Relaxed point defects in PAsIn2 (I-42d)

Each is one defect in a periodic cell, named by the atoms that it adds and removes. Nearby atoms may have rearranged, and its site needn't be the most stable one. Unless it was free, the lattice is the bulk crystal's, which may come from another functional.

One interstitial P atom (As12In24P13, charge -3), loosely relaxed in r2SCAN+rVV10:
49
Lattice="2.9917 -8.975 -5.9793 2.9917 8.975 -5.9793 8.975 -2.9917 5.9793" pbc="T T T"
P 6.272 -2.783 -8.791
In 4.794 1.247 -7.822
In 4.545 -4.349 -7.715
In 7.589 -1.378 -7.269
P 3.321 2.601 -6.459
As 6.017 -5.94 -6.101
P 3.033 -2.995 -6.027
As 5.911 6.009 -5.994
P 8.97 -2.876 -5.831
As 11.878 0.023 -5.842
As 6.071 0.099 -5.849
In 4.201 4.375 -4.705
In 4.519 -7.493 -4.623
In 13.557 -4.857 -4.602
In 7.522 -4.492 -4.484
In 4.403 -1.446 -4.516
In 7.617 1.602 -4.365
In 10.437 -1.504 -4.274
P 3.137 -5.98 -3.122
As 12.063 -3.221 -3.138
P 2.977 0.098 -3.052
As 5.873 3.081 -3.116
As 6.032 -8.888 -2.963
P 9.025 -5.938 -2.988
As 5.954 -2.973 -2.987
P 8.883 6.025 -2.983
P 8.976 0.029 -2.873
As 11.953 2.967 -2.936
In 1.496 -1.351 -1.559
In 4.554 1.454 -1.552
In 7.18 4.739 -1.588
In 7.537 -7.348 -1.477
In 4.458 -4.525 -1.47
In 10.484 -4.478 -1.45
In 7.45 -1.435 -1.448
In 10.314 -10.603 -1.309
In 10.538 1.348 -1.288
As 8.677 3.144 -0.314
P 6.018 -5.919 0.026
P 5.981 0.042 0.015
P 11.931 5.895 0.044
As 9.004 -2.913 0.077
P 10.612 1.431 1.324
In 10.645 -1.22 1.4
In 10.565 -7.441 1.5
In 4.517 -1.454 1.474
In 7.55 1.538 1.48
In 7.433 -4.43 1.575
As 8.78 -0.135 3.18

One interstitial P atom (As12In24P13, charge +2, atomic moments summing to 0.5 μB), relaxed in r2SCAN+rVV10:
49
Lattice="2.9917 -8.975 -5.9793 2.9917 8.975 -5.9793 8.975 -2.9917 5.9793" pbc="T T T"
P 5.975 0.036 -11.927
P 5.892 -3.099 -9.128
In 7.476 -1.533 -7.575
In 4.438 -4.466 -7.477
In 4.495 1.709 -7.464
P 8.935 -3.035 -6.077
As 5.89 -0.025 -6.058
As 5.98 -5.964 -5.992
P 2.923 3.164 -5.806
In 10.345 -1.501 -4.595
In 7.54 1.434 -4.612
In 4.43 -7.443 -4.488
In 7.543 -4.482 -4.504
In 4.376 -1.495 -4.464
In 13.401 -4.131 -4.334
In 4.916 4.392 -4.336
P 8.843 -0.124 -3.093
As 5.999 -8.951 -3.027
P 8.97 -5.961 -3.011
P 3.005 -5.936 -3.011
As 5.992 -2.98 -3.033
P 2.924 -0.068 -2.933
As 11.795 -2.818 -2.844
As 6.144 2.77 -2.816
In 10.361 1.353 -1.807
In 10.446 -10.541 -1.468
In 7.491 -7.406 -1.514
In 4.556 -4.556 -1.541
In 10.408 -4.573 -1.451
In 7.427 -1.477 -1.456
In 7.557 4.554 -1.486
In 1.414 -1.533 -1.386
In 4.402 1.339 -1.429
As 8.959 -8.97 -0.012
P 6.001 -5.988 -0.019
P 11.971 -5.971 -0.032
As 3.122 -2.986 -0.009
As 8.972 -2.973 0.026
P 5.999 0.001 0.024
As 9.088 2.938 0.102
P 11.451 2.34 0.664
In 10.555 -7.481 1.44
In 7.423 -4.493 1.485
In 4.613 -1.483 1.536
In 7.406 1.479 1.536
In 10.496 -1.512 1.589
As 8.995 -6.007 2.943
P 6.017 -3.014 2.997
As 8.925 -0.025 3.022

One interstitial P atom (As12In24P13, charge -2, atomic moments summing to 0.5 μB), loosely relaxed in r2SCAN+rVV10:
49
Lattice="2.9917 -8.975 -5.9793 2.9917 8.975 -5.9793 8.975 -2.9917 5.9793" pbc="T T T"
P 6.209 -2.838 -8.81
In 4.76 1.299 -7.795
In 4.542 -4.377 -7.626
In 7.509 -1.375 -7.286
P 3.286 2.642 -6.359
As 6.021 -5.957 -6.063
P 3.028 -2.991 -6.017
As 5.932 6.01 -5.994
As 11.888 0.028 -5.871
P 8.923 -2.846 -5.839
As 6.024 0.116 -5.842
In 4.506 -7.5 -4.595
In 13.581 -4.809 -4.609
In 4.311 4.406 -4.63
In 7.522 -4.483 -4.472
In 4.401 -1.461 -4.497
In 7.61 1.597 -4.378
In 10.434 -1.497 -4.312
P 3.117 -5.97 -3.11
As 12.057 -3.184 -3.125
As 6.005 -8.916 -2.956
P 9.009 -5.948 -2.988
As 5.958 -2.971 -2.979
P 2.98 0.075 -3.03
As 11.976 2.989 -2.97
As 5.928 3.076 -3.043
P 8.904 6.023 -2.965
P 8.97 0.02 -2.897
In 7.514 -7.359 -1.483
In 4.464 -4.527 -1.474
In 10.492 -4.497 -1.471
In 1.494 -1.362 -1.536
In 4.542 1.448 -1.54
In 7.22 4.762 -1.509
In 10.356 -10.544 -1.359
In 7.453 -1.429 -1.449
In 10.545 1.38 -1.41
As 8.715 3.123 -0.256
P 6.007 -5.929 0.02
As 8.991 -2.946 0.046
P 5.965 0.023 0.018
P 11.932 5.926 0.024
P 10.723 1.382 1.143
In 10.622 -1.324 1.398
In 10.562 -7.448 1.483
In 4.517 -1.471 1.497
In 7.487 1.533 1.466
In 7.414 -4.436 1.56
As 8.854 -0.086 3.104

One interstitial As atom (As13In24P12, charge +1), loosely relaxed in r2SCAN+rVV10:
49
Lattice="2.9917 -8.975 -5.9793 2.9917 8.975 -5.9793 8.975 -2.9917 5.9793" pbc="T T T"
P 5.998 -3.015 -9.02
In 4.743 1.524 -7.688
In 4.473 -4.454 -7.573
In 7.506 -1.596 -7.508
P 3.447 3.13 -6.235
As 6.002 -5.976 -6.091
P 8.989 -3.007 -5.998
As 6.018 -0.037 -6.022
As 11.871 0.034 -5.953
P 8.908 2.992 -5.985
In 4.494 -7.478 -4.6
In 7.464 -4.422 -4.551
In 4.424 -1.56 -4.592
In 2.438 1.531 -4.638
In 13.52 -4.501 -4.488
In 10.355 -1.49 -4.474
In 7.548 1.459 -4.488
In 4.594 4.603 -4.502
In 10.184 -7.232 -4.379
P 3.107 -5.935 -3.162
As 5.898 -3.008 -3.054
As 5.967 -8.949 -3.01
As 11.995 -2.946 -3.019
P 3.095 -0.113 -2.96
P 8.952 -0.026 -2.955
As 11.903 2.937 -2.986
As 5.998 2.966 -3.019
P 8.874 5.963 -2.986
P 8.825 -5.752 -2.879
In 7.333 -1.438 -1.587
In 7.422 -7.378 -1.497
In 4.448 -4.545 -1.506
In 10.503 -4.408 -1.454
In 1.392 -1.434 -1.546
In 4.535 1.415 -1.505
In 7.465 4.486 -1.476
In 10.273 -10.638 -1.376
In 10.46 1.33 -1.407
P 11.928 -6.003 -0.09
As 3.042 -2.866 -0.069
P 6.002 0.068 0.037
As 8.965 2.959 0.048
P 11.938 5.984 -0.013
As 8.776 -2.966 0.07
As 9.074 -0.648 0.902
In 10.504 -7.461 1.461
In 4.561 -1.419 1.49
In 7.302 -4.551 1.573
As 8.579 0.093 3.155

One interstitial As atom (As13In24P12, charge -1), loosely relaxed in r2SCAN+rVV10:
49
Lattice="2.9917 -8.975 -5.9793 2.9917 8.975 -5.9793 8.975 -2.9917 5.9793" pbc="T T T"
P 5.983 -3.04 -9.05
In 7.604 -1.622 -7.749
In 4.352 1.607 -7.718
In 4.506 -4.414 -7.501
P 9.03 -3.04 -6.061
As 6.022 -5.959 -6.034
P 14.892 -2.972 -5.953
As 5.948 5.939 -5.949
As 6.95 -0.892 -5.446
As 5.062 0.882 -5.426
In 4.435 -7.435 -4.574
In 13.5 -4.493 -4.474
In 7.53 -4.417 -4.516
In 4.31 -1.478 -4.5
In 10.311 -1.452 -4.549
In 7.685 1.462 -4.498
In 4.459 4.372 -4.46
As 6.052 -8.936 -3.145
P 3.001 -5.963 -3.065
As 11.861 -3.009 -3.098
P 8.954 -5.957 -3.033
As 5.91 -3.006 -2.977
As 6.089 2.964 -2.963
As 11.968 2.985 -2.975
P 2.89 -0.041 -2.876
P 9.079 0.03 -2.888
In 7.501 -1.445 -1.551
In 10.452 -10.516 -1.516
In 7.475 -7.407 -1.546
In 4.458 -4.571 -1.473
In 10.446 -4.537 -1.515
In 4.509 1.415 -1.539
In 7.54 4.531 -1.489
In 1.426 -1.446 -1.398
In 10.493 1.471 -1.409
P 11.955 -5.982 -0.062
As 8.949 -8.957 -0.026
P 6.003 -5.986 -0.029
As 8.972 -2.993 -0.005
P 6.023 -0.012 -0.047
P 11.933 0.013 0
As 8.98 2.998 0.017
In 4.604 -1.526 1.409
In 10.524 -7.45 1.459
In 7.435 -4.501 1.488
In 10.553 -1.518 1.506
In 7.403 1.499 1.485
P 6 -2.995 2.962
As 8.973 0.005 2.977

One interstitial As atom (As13In24P12, charge -3), relaxed in r2SCAN+rVV10:
49
Lattice="2.9917 -8.975 -5.9793 2.9917 8.975 -5.9793 8.975 -2.9917 5.9793" pbc="T T T"
P 6.28 -2.776 -8.791
In 4.809 1.238 -7.858
In 4.554 -4.329 -7.683
In 7.551 -1.355 -7.254
P 3.304 2.556 -6.506
As 6.029 -5.931 -6.099
P 3.027 -2.987 -6.019
As 5.922 6.01 -6.001
P 8.951 -2.851 -5.829
As 11.867 0.026 -5.834
As 6.048 0.129 -5.834
In 4.275 4.291 -4.779
In 4.539 -7.487 -4.625
In 13.582 -4.812 -4.598
In 7.53 -4.484 -4.481
In 4.408 -1.449 -4.512
In 7.621 1.604 -4.359
In 10.427 -1.502 -4.269
P 3.148 -5.976 -3.133
As 12.052 -3.222 -3.147
As 5.898 3.086 -3.097
As 6.024 -8.889 -2.954
P 9.016 -5.933 -2.982
As 5.961 -2.969 -2.986
P 2.981 0.082 -3.042
P 8.881 6.021 -2.973
P 8.962 0.022 -2.873
As 11.957 2.969 -2.947
In 1.488 -1.357 -1.554
In 4.551 1.46 -1.557
In 7.182 4.754 -1.552
In 7.532 -7.347 -1.476
In 4.465 -4.522 -1.478
In 10.487 -4.479 -1.452
In 7.44 -1.429 -1.436
In 10.304 -10.585 -1.31
In 10.542 1.342 -1.332
As 8.681 3.141 -0.297
P 6.012 -5.92 0.026
P 5.963 0.043 0.022
P 11.94 5.919 0.035
As 8.988 -2.93 0.071
As 10.642 1.415 1.337
In 10.646 -1.283 1.392
In 10.565 -7.445 1.494
In 4.51 -1.458 1.492
In 7.52 1.537 1.49
In 7.42 -4.435 1.578
As 8.776 -0.126 3.189

One interstitial As atom (As13In24P12, charge +2, atomic moments summing to 0.5 μB), loosely relaxed in r2SCAN+rVV10:
49
Lattice="2.9917 -8.975 -5.9793 2.9917 8.975 -5.9793 8.975 -2.9917 5.9793" pbc="T T T"
P 5.99 -2.958 -8.966
In 4.546 1.588 -7.477
In 4.415 -4.448 -7.416
In 7.503 -1.517 -7.382
P 2.993 -8.943 -5.961
As 6.033 -5.918 -5.995
P 2.991 -2.935 -5.981
As 5.996 0.049 -5.956
P 9.011 -2.96 -5.95
As 4.18 7.238 -4.755
In 4.465 -7.367 -4.483
In 7.581 -4.445 -4.464
In 13.246 -4.437 -4.463
In 4.45 -1.471 -4.5
In 10.401 -1.433 -4.467
In 7.576 1.518 -4.474
In 4.445 4.3 -4.467
As 5.997 -8.948 -2.986
P 8.982 -5.962 -2.984
P 2.996 -5.932 -2.999
As 6.015 -2.936 -3.001
P 8.992 0.048 -2.975
P 3.047 0.064 -3.029
As 11.906 -2.904 -2.908
As 6.039 2.975 -2.938
In 1.521 -1.419 -1.703
In 10.42 -10.45 -1.561
In 4.617 -4.608 -1.586
In 7.512 -7.395 -1.488
In 10.429 -4.531 -1.47
In 7.502 -1.383 -1.494
In 4.504 1.444 -1.465
In 10.495 1.461 -1.485
In 7.477 4.606 -1.484
As 8.996 -8.954 0.015
P 6.009 -5.977 0.003
As 3.056 -3.017 -0.028
As 8.956 -2.963 0.002
P 6 0.019 0
P 11.964 -0.013 -0.038
As 8.929 2.973 -0.038
In 10.552 -7.439 1.48
In 7.408 -4.45 1.478
In 4.615 -1.465 1.507
In 10.543 -1.496 1.46
In 7.395 1.511 1.511
As 8.944 -5.987 2.943
P 5.988 -2.988 2.993
As 9.005 0.011 2.955

One interstitial As atom (As13In24P12, charge -2, atomic moments summing to 0.6 μB), loosely relaxed in r2SCAN+rVV10:
49
Lattice="2.9917 -8.975 -5.9793 2.9917 8.975 -5.9793 8.975 -2.9917 5.9793" pbc="T T T"
P 6.234 -2.83 -8.817
In 4.78 1.318 -7.82
In 4.553 -4.376 -7.635
In 7.492 -1.356 -7.277
P 3.254 2.615 -6.403
As 6.036 -5.95 -6.073
P 3.033 -2.99 -6.025
P 14.928 -3.034 -5.954
As 11.871 0.037 -5.851
P 8.92 -2.834 -5.846
As 6.005 0.137 -5.841
In 4.365 4.356 -4.675
In 4.526 -7.491 -4.604
In 13.592 -4.769 -4.59
In 7.534 -4.477 -4.478
In 4.403 -1.464 -4.503
In 7.615 1.592 -4.388
In 10.423 -1.5 -4.303
P 3.135 -5.955 -3.127
As 12.057 -3.172 -3.119
P 9.012 -5.942 -2.989
As 5.967 -2.965 -2.988
P 2.984 0.058 -3.024
As 11.975 2.99 -2.975
As 5.946 3.067 -3.042
P 8.898 6.021 -2.96
As 6.004 -8.906 -2.948
P 8.952 0.014 -2.901
In 7.518 -7.351 -1.483
In 4.476 -4.516 -1.484
In 10.497 -4.497 -1.472
In 1.482 -1.364 -1.532
In 4.544 1.448 -1.547
In 7.219 4.761 -1.502
In 7.442 -1.424 -1.442
In 10.527 1.381 -1.436
In 10.324 -10.546 -1.331
As 8.722 3.13 -0.239
P 6.005 -5.924 0.017
As 2.951 -2.96 -0.023
As 8.976 -2.96 0.037
P 5.958 0.025 0.024
As 10.718 1.348 1.209
In 10.611 -1.378 1.406
In 10.566 -7.443 1.476
In 4.512 -1.467 1.512
In 7.482 1.521 1.482
In 7.406 -4.437 1.564
As 8.826 -0.11 3.136

One interstitial In atom (As12In25P12, charge +3), relaxed in r2SCAN+rVV10:
49
Lattice="2.9917 -8.975 -5.9793 2.9917 8.975 -5.9793 8.975 -2.9917 5.9793" pbc="T T T"
P 6.014 -2.972 -8.993
In 4.565 1.538 -7.562
In 7.539 -1.451 -7.413
In 4.527 -4.397 -7.289
P 8.987 -2.978 -5.997
P 2.991 -2.94 -5.957
As 5.951 0.022 -5.966
P 2.99 2.998 -5.973
As 6.045 -5.982 -5.937
In 4.438 -7.437 -4.47
In 7.574 -4.448 -4.473
In 13.549 -4.283 -4.493
In 4.445 -1.5 -4.456
In 10.433 -1.464 -4.541
In 7.588 1.495 -4.539
In 4.665 4.483 -4.499
P 8.963 -0.03 -3.052
As 5.994 -8.967 -3.029
P 3.01 -5.938 -3.005
P 8.972 -5.944 -2.979
As 6.012 -2.981 -3.003
As 11.922 -2.948 -2.981
P 3.026 -0.024 -2.959
As 6.042 2.912 -2.963
In 10.489 1.437 -1.71
In 7.403 4.667 -1.619
In 7.465 -7.397 -1.534
In 10.48 -4.552 -1.492
In 4.535 -4.541 -1.519
In 1.504 -1.442 -1.502
In 7.486 -1.42 -1.526
In 4.472 1.427 -1.474
In 10.371 -10.604 -1.415
As 3.056 -2.958 -0.056
As 8.949 -3.001 -0.052
As 8.975 3.025 -0.055
As 8.983 -8.919 -0.031
P 5.994 -5.981 -0.033
P 5.986 -0.018 -0.038
P 0.067 0.056 -0.04
In 7.429 -4.51 1.446
In 10.561 -7.469 1.472
In 10.534 -1.679 1.495
In 4.568 -1.48 1.481
In 7.271 1.511 1.483
In 10.483 1.517 1.487
As 9.023 -5.947 2.935
P 6.022 -2.99 2.933
As 8.975 0.001 3.022

One interstitial In atom (As12In25P12, charge +1), relaxed in r2SCAN+rVV10:
49
Lattice="2.9917 -8.975 -5.9793 2.9917 8.975 -5.9793 8.975 -2.9917 5.9793" pbc="T T T"
P 5.998 -2.984 -8.994
P 5.954 2.975 -8.977
In 4.523 -4.415 -7.51
In 7.481 -1.565 -7.487
In 4.483 1.536 -7.478
P 2.999 -8.973 -5.975
As 5.958 -6.019 -6.01
P 8.974 -2.989 -5.992
As 5.992 -0.008 -5.989
As 11.955 0.003 -5.986
P 2.997 2.969 -5.981
P 8.936 2.992 -5.949
As 5.995 5.958 -5.932
In 7.515 -4.497 -4.569
In 4.415 -1.527 -4.563
In 4.42 -7.484 -4.468
In 13.528 -4.478 -4.484
In 10.399 -1.494 -4.499
In 7.531 1.479 -4.463
In 4.424 4.458 -4.465
In 10.247 -7.3 -4.311
As 5.848 -3.137 -3.107
As 5.984 -8.972 -2.988
As 11.959 -2.991 -3.007
P 9.002 0.009 -2.98
As 5.992 2.984 -2.975
P 8.832 -5.858 -2.876
P 3.146 -0.121 -2.867
In 7.315 -1.583 -1.699
In 10.683 1.616 -1.686
In 10.47 -10.538 -1.47
In 4.422 -4.601 -1.464
In 10.479 -4.511 -1.484
In 7.48 4.575 -1.509
In 7.416 -7.424 -1.443
In 1.532 -1.442 -1.41
In 4.55 1.448 -1.442
P 11.971 -5.997 -0.074
As 8.974 -2.958 -0.007
P 6.021 -0.003 0.024
In 8.998 0.021 0.039
As 8.98 3.011 -0.015
In 10.587 -7.504 1.427
In 7.375 -4.437 1.455
In 4.559 -1.482 1.512
In 10.705 -1.665 1.683
As 9.13 -5.83 2.832
P 5.991 -2.976 2.998
As 8.969 -0.001 3.01

One interstitial In atom (As12In25P12, charge +2, atomic moments summing to 0.6 μB), relaxed in r2SCAN+rVV10:
49
Lattice="2.9917 -8.975 -5.9793 2.9917 8.975 -5.9793 8.975 -2.9917 5.9793" pbc="T T T"
P 6.004 -2.973 -8.986
P 5.946 2.969 -8.966
In 4.529 -4.402 -7.515
In 7.497 -1.553 -7.488
In 4.469 1.525 -7.483
As 5.947 -6.024 -6.01
P 8.978 -2.986 -5.987
As 6.002 0.003 -5.988
P 8.951 2.99 -5.948
As 5.996 5.96 -5.941
In 7.514 -4.499 -4.581
In 4.427 -1.524 -4.572
In 4.409 -7.487 -4.461
In 13.543 -4.491 -4.489
In 10.413 -1.501 -4.492
In 7.531 1.493 -4.457
In 4.412 4.48 -4.468
In 10.234 -7.292 -4.291
As 5.844 -3.149 -3.105
As 5.994 -8.968 -3.001
As 11.967 -3.005 -3.02
P 8.995 0.004 -2.963
As 5.976 2.988 -2.989
P 8.97 5.981 -2.968
P 8.832 -5.846 -2.867
P 3.154 -0.125 -2.865
In 7.301 -1.592 -1.715
In 10.681 1.625 -1.715
In 10.454 -10.545 -1.483
In 4.419 -4.617 -1.454
In 10.492 -4.497 -1.484
In 7.456 4.554 -1.507
In 7.422 -7.432 -1.448
In 1.526 -1.433 -1.404
In 4.56 1.453 -1.442
P 11.967 -5.997 -0.067
P 11.963 -11.958 -0.002
As 8.969 -8.971 -0.008
As 8.983 -2.922 0.007
P 6.052 -0.008 0.032
In 8.998 0.019 0.041
P 11.936 -0.008 -0.006
As 8.974 2.969 -0.01
In 10.591 -7.514 1.433
In 7.364 -4.427 1.461
In 4.563 -1.5 1.521
In 10.731 -1.661 1.698
As 9.134 -5.821 2.824
As 8.973 0.001 2.98

P in place of one In atom (As12In23P13, charge +1, atomic moments summing to 0.5 μB), loosely relaxed in r2SCAN+rVV10:
48
Lattice="2.9917 -8.975 -5.9793 2.9917 8.975 -5.9793 8.975 -2.9917 5.9793" pbc="T T T"
P 5.989 -3.028 -8.946
In 4.423 -4.437 -7.478
In 7.472 -1.56 -7.487
In 4.523 1.528 -7.536
P 8.931 -3.027 -5.991
As 5.992 0.005 -5.989
As 11.913 0.002 -5.998
P 3.05 2.988 -6.03
P 8.955 2.982 -5.979
As 6.01 5.94 -5.993
As 5.82 -6.089 -5.891
P 3.136 -8.79 -5.818
P 4.397 -7.455 -4.467
In 7.492 -4.514 -4.463
In 4.417 -1.496 -4.508
In 10.358 -1.508 -4.498
In 7.514 1.506 -4.457
In 4.434 4.473 -4.479
In 13.577 -4.445 -4.416
P 3.059 -6.075 -3.196
As 5.921 -8.969 -3.111
P 8.959 -5.993 -3.003
As 5.972 -2.974 -2.999
As 11.938 -2.985 -3.005
P 2.993 0.007 -3.012
P 8.977 0.018 -2.991
As 5.954 2.991 -2.932
P 9.019 5.98 -2.943
In 4.504 -4.597 -1.559
In 10.505 -10.472 -1.472
In 7.428 -7.42 -1.54
In 10.44 -4.544 -1.509
In 7.485 -1.417 -1.505
In 4.452 1.391 -1.46
In 10.487 1.438 -1.495
In 7.494 4.552 -1.476
In 1.557 -1.379 -1.437
P 11.942 -5.97 -0.019
As 8.964 -2.985 -0.011
P 6.004 0.011 0.004
As 9.045 3.038 0.011
In 10.57 -1.496 1.439
In 10.489 -7.45 1.457
In 7.423 -4.49 1.498
In 4.607 -1.532 1.484
In 7.442 1.532 1.48
As 8.994 -0.011 2.938
As 8.999 -5.937 3.04

In in place of one P atom (As12In25P11, charge -2), loosely relaxed in r2SCAN+rVV10:
48
Lattice="2.9917 -8.975 -5.9793 2.9917 8.975 -5.9793 8.975 -2.9917 5.9793" pbc="T T T"
P 5.976 -3.074 -8.891
In 7.52 -1.577 -7.511
In 4.477 1.575 -7.487
In 4.494 -4.51 -7.428
P 3.006 -3.018 -5.978
P 9.028 -2.96 -5.98
As 6.027 0.005 -6.034
P 8.975 2.995 -5.951
As 5.964 5.938 -6.025
As 6.042 -5.984 -5.908
In 4.485 -1.501 -4.551
In 7.607 -4.455 -4.498
In 10.454 -1.474 -4.472
In 7.534 1.491 -4.478
In 4.406 4.489 -4.491
In 4.436 -7.442 -4.395
In 13.51 -4.561 -4.41
P 3.065 -0.013 -3.092
P 8.978 -5.975 -2.975
As 6.002 -2.999 -3.002
P 8.974 0.001 -2.984
As 5.977 2.994 -2.991
As 6.034 -8.945 -2.942
P 3.012 -5.926 -2.916
As 11.927 -3.019 -2.934
In 10.375 -10.502 -1.583
In 1.554 -1.457 -1.601
In 7.483 -7.383 -1.454
In 7.471 -1.428 -1.495
In 4.453 1.437 -1.512
In 10.461 1.467 -1.494
In 7.502 4.575 -1.519
In 10.447 -4.553 -1.44
In 4.521 -4.537 -1.45
As 8.958 -8.934 -0.017
As 8.932 -2.994 0.032
P 5.933 -0.019 -0.03
P 11.942 -0.001 -0.005
As 8.921 2.983 0
In 4.445 -1.49 1.435
In 7.36 1.498 1.443
In 10.549 -7.523 1.488
In 7.386 -4.49 1.54
In 10.515 -1.489 1.508
As 8.985 -6.028 2.932
P 5.89 -2.955 2.892
As 8.938 0.049 2.936
In 8.965 -2.991 5.947

In in place of one P atom (As12In25P11, charge -1, atomic moments summing to 0.6 μB), loosely relaxed in r2SCAN+rVV10:
48
Lattice="2.9917 -8.975 -5.9793 2.9917 8.975 -5.9793 8.975 -2.9917 5.9793" pbc="T T T"
In 5.975 0.002 -11.925
P 5.961 -3.06 -8.891
As 9.039 0.007 -8.893
In 7.509 -1.588 -7.492
In 4.489 1.567 -7.478
In 4.501 -4.496 -7.406
P 3.006 -3.016 -5.962
P 9.019 -2.969 -5.963
As 6.024 0.001 -6.02
P 8.96 2.983 -5.978
As 5.892 6.018 -6.029
As 6.059 -5.971 -5.906
In 7.607 -4.459 -4.465
In 4.49 -1.507 -4.542
In 10.452 -1.49 -4.463
In 7.532 1.495 -4.477
In 4.391 4.505 -4.486
In 4.496 -7.425 -4.368
In 13.452 -4.563 -4.379
P 3.072 0.023 -3.104
P 8.859 5.98 -3.103
P 8.979 -5.989 -2.952
As 5.998 -2.993 -2.985
P 8.983 0.009 -2.995
As 5.976 3.009 -3.003
P 3.023 -5.934 -2.909
As 11.912 -3.014 -2.903
In 10.406 -10.535 -1.714
In 1.511 -1.425 -1.73
In 7.484 -1.42 -1.504
In 4.468 1.454 -1.51
In 10.45 1.464 -1.484
In 7.483 4.561 -1.496
In 7.515 -7.422 -1.433
In 10.443 -4.563 -1.421
In 4.49 -4.501 -1.442
As 9.034 -9.017 -0.011
As 8.932 -2.988 0.031
P 5.944 -0.014 -0.035
P 11.961 0.017 -0.024
As 8.91 2.97 0.013
In 4.449 -1.469 1.426
In 10.576 -7.535 1.496
In 7.37 -4.5 1.494
In 10.534 -1.474 1.467
In 7.346 1.494 1.459
As 8.948 -6.046 2.899
As 8.977 0.054 2.926

In in place of one As atom (As11In25P12, charge -2), loosely relaxed in r2SCAN+rVV10:
48
Lattice="2.9917 -8.975 -5.9793 2.9917 8.975 -5.9793 8.975 -2.9917 5.9793" pbc="T T T"
P 5.996 -3.05 -9.026
In 4.486 -4.401 -7.476
In 7.468 -1.612 -7.493
In 4.485 1.598 -7.499
As 5.967 -5.993 -5.981
P 8.982 -3.048 -6.011
In 5.977 -0.006 -5.994
As 11.918 -0.017 -5.987
As 5.996 5.964 -5.973
P 14.919 -2.993 -5.939
In 4.415 -7.481 -4.455
In 7.528 -4.483 -4.49
In 4.381 -1.501 -4.464
In 10.329 -1.514 -4.51
In 7.582 1.477 -4.471
In 4.447 4.434 -4.488
In 13.5 -4.49 -4.43
As 6.011 -9.014 -3.028
P 8.967 -5.984 -2.997
P 2.974 -5.924 -3.04
As 5.958 -3.032 -2.961
As 11.925 -2.944 -3.03
As 6.032 3.003 -2.963
As 11.971 2.993 -2.972
P 2.938 -0.019 -2.926
P 9.027 0.019 -2.945
In 10.461 -10.529 -1.482
In 7.456 -7.418 -1.513
In 4.506 -4.603 -1.468
In 10.485 -4.529 -1.522
In 7.5 -1.445 -1.537
In 4.49 1.445 -1.515
In 10.478 1.445 -1.454
In 7.506 4.548 -1.479
In 1.465 -1.433 -1.434
P 6.044 -5.969 0.04
P 11.918 -5.997 -0.017
As 9.008 -2.966 -0.005
P 6.014 -0.002 -0.039
P 11.956 0.025 -0.008
As 8.98 2.996 0.023
In 10.501 -7.472 1.451
In 7.465 -4.462 1.492
In 4.585 -1.487 1.46
In 10.574 -1.487 1.502
In 7.41 1.491 1.495
P 5.999 -2.989 2.982
As 8.974 -0.006 2.994

In in place of one As atom (As11In25P12, charge -1, atomic moments summing to 0.6 μB), loosely relaxed in r2SCAN+rVV10:
48
Lattice="2.9917 -8.975 -5.9793 2.9917 8.975 -5.9793 8.975 -2.9917 5.9793" pbc="T T T"
P 5.972 -3.052 -9.035
In 7.476 -1.56 -7.624
In 4.461 1.554 -7.615
In 4.477 -4.406 -7.465
As 5.98 -5.983 -5.996
P 8.918 -2.979 -6.012
As 11.928 -0.014 -5.989
P 3.042 2.952 -5.976
As 5.994 5.968 -5.961
P 14.919 -2.988 -5.938
In 5.984 -0.008 -5.939
In 4.429 -7.472 -4.488
In 7.511 -4.472 -4.487
In 13.493 -4.506 -4.469
In 10.328 -1.487 -4.518
In 4.467 4.432 -4.478
In 4.333 -1.507 -4.443
In 7.625 1.503 -4.447
As 6.045 -8.974 -3.058
As 11.891 -2.998 -3.054
P 8.964 -5.971 -3.008
P 3 -5.943 -3.028
As 5.949 -3.02 -2.961
As 11.976 2.984 -2.953
P 2.928 -0.018 -2.909
P 9.037 0.012 -2.926
As 6.033 3 -2.95
In 10.471 -10.524 -1.487
In 7.471 -7.397 -1.503
In 4.507 -4.588 -1.452
In 10.462 -4.552 -1.494
In 7.497 -1.45 -1.526
In 4.495 1.434 -1.508
In 7.477 4.579 -1.472
In 1.463 -1.435 -1.422
In 10.511 1.418 -1.44
P 6.056 -5.953 0.043
P 11.909 -6.015 0.001
As 9.001 -2.972 0.009
P 6.017 -0.003 -0.032
As 8.967 2.985 0
In 10.49 -7.486 1.474
In 7.467 -4.463 1.52
In 4.606 -1.503 1.455
In 10.567 -1.498 1.514
In 7.408 1.493 1.497
P 5.997 -2.987 3
As 8.978 0.002 2.989
